Relaxed structures: GaN/In0.125Ga0.875N on ZnO(0001)

Each layer is strained to the substrate's lattice, and an alloy is one quasirandom cell.

A superlattice of the two layers (Ga45In3N48), relaxed in r2SCAN:
96
Lattice="6.456 0 0 -3.228 5.5911 0 0 0 31.1859" pbc="T T T"
N 3.228 1.863 0.642
N 0 1.848 0.657
N -1.626 4.659 0.669
N 1.626 4.659 0.669
Ga 1.616 0.93 1.281
Ga 4.841 0.93 1.281
Ga 0 3.721 1.258
Ga 3.228 3.72 1.289
N 1.616 0.93 3.234
N 4.84 0.93 3.234
N 0 3.723 3.22
N 3.228 3.721 3.24
Ga 0 1.862 3.847
Ga -1.611 4.655 3.848
Ga 1.611 4.655 3.848
Ga 3.228 1.859 3.857
N 0 1.861 5.803
N 3.228 1.86 5.81
N -1.613 4.656 5.804
N 1.613 4.656 5.804
Ga 1.613 0.928 6.424
Ga 4.843 0.928 6.424
Ga 0 3.724 6.425
Ga 3.228 3.726 6.424
N 1.612 0.929 8.379
N 4.843 0.929 8.379
N 0 3.725 8.379
N 3.228 3.727 8.378
Ga 0 1.863 8.999
Ga 3.228 1.862 8.99
Ga -1.613 4.657 8.999
Ga 1.613 4.657 8.999
N 3.228 1.863 10.941
N 0 1.865 10.955
N -1.613 4.657 10.955
N 1.612 4.657 10.955
Ga 1.618 0.933 11.566
Ga 4.837 0.933 11.566
Ga 0 3.727 11.584
Ga 3.228 3.721 11.568
N 1.622 0.937 13.517
N 4.834 0.937 13.517
N 3.228 3.718 13.518
N 0 3.726 13.551
Ga 0 1.843 14.135
Ga -1.632 4.67 14.138
Ga 1.632 4.67 14.138
Ga 3.228 1.863 14.165
N 0 1.751 16.075
N 3.228 1.863 16.139
N -1.71 4.716 16.077
N 1.71 4.716 16.077
Ga 1.603 0.928 16.761
Ga 4.853 0.928 16.761
In 0 3.726 16.776
Ga 3.228 3.738 16.756
N 1.608 0.933 18.737
N 4.848 0.933 18.737
N 3.228 3.733 18.725
N 0 3.728 18.901
Ga 0 1.851 19.421
Ga 3.228 1.87 19.353
Ga -1.633 4.668 19.401
Ga 1.633 4.668 19.401
N 3.228 1.875 21.31
N -1.63 4.663 21.35
N 1.63 4.663 21.35
N 0 1.859 21.386
Ga 1.638 0.93 21.962
Ga 4.818 0.93 21.962
Ga 3.228 3.722 21.984
Ga 0 3.752 21.958
N 1.721 0.888 23.896
N 4.735 0.888 23.896
N 0 3.845 23.915
N 3.228 3.719 23.951
In 0 1.855 24.591
Ga 3.228 1.857 24.608
Ga -1.622 4.677 24.568
Ga 1.622 4.677 24.568
N -1.71 4.723 26.524
N 1.711 4.723 26.524
N 3.228 1.864 26.599
N 0 1.761 26.705
Ga 3.228 3.742 27.22
Ga 1.62 0.921 27.269
Ga 4.836 0.921 27.269
In 0.001 3.764 27.283
N 1.623 0.92 29.239
N 4.833 0.92 29.239
N 3.228 3.727 29.208
N 0 3.729 29.403
Ga 0 1.839 29.886
Ga 3.228 1.864 29.864
Ga -1.632 4.662 29.905
Ga 1.632 4.662 29.905
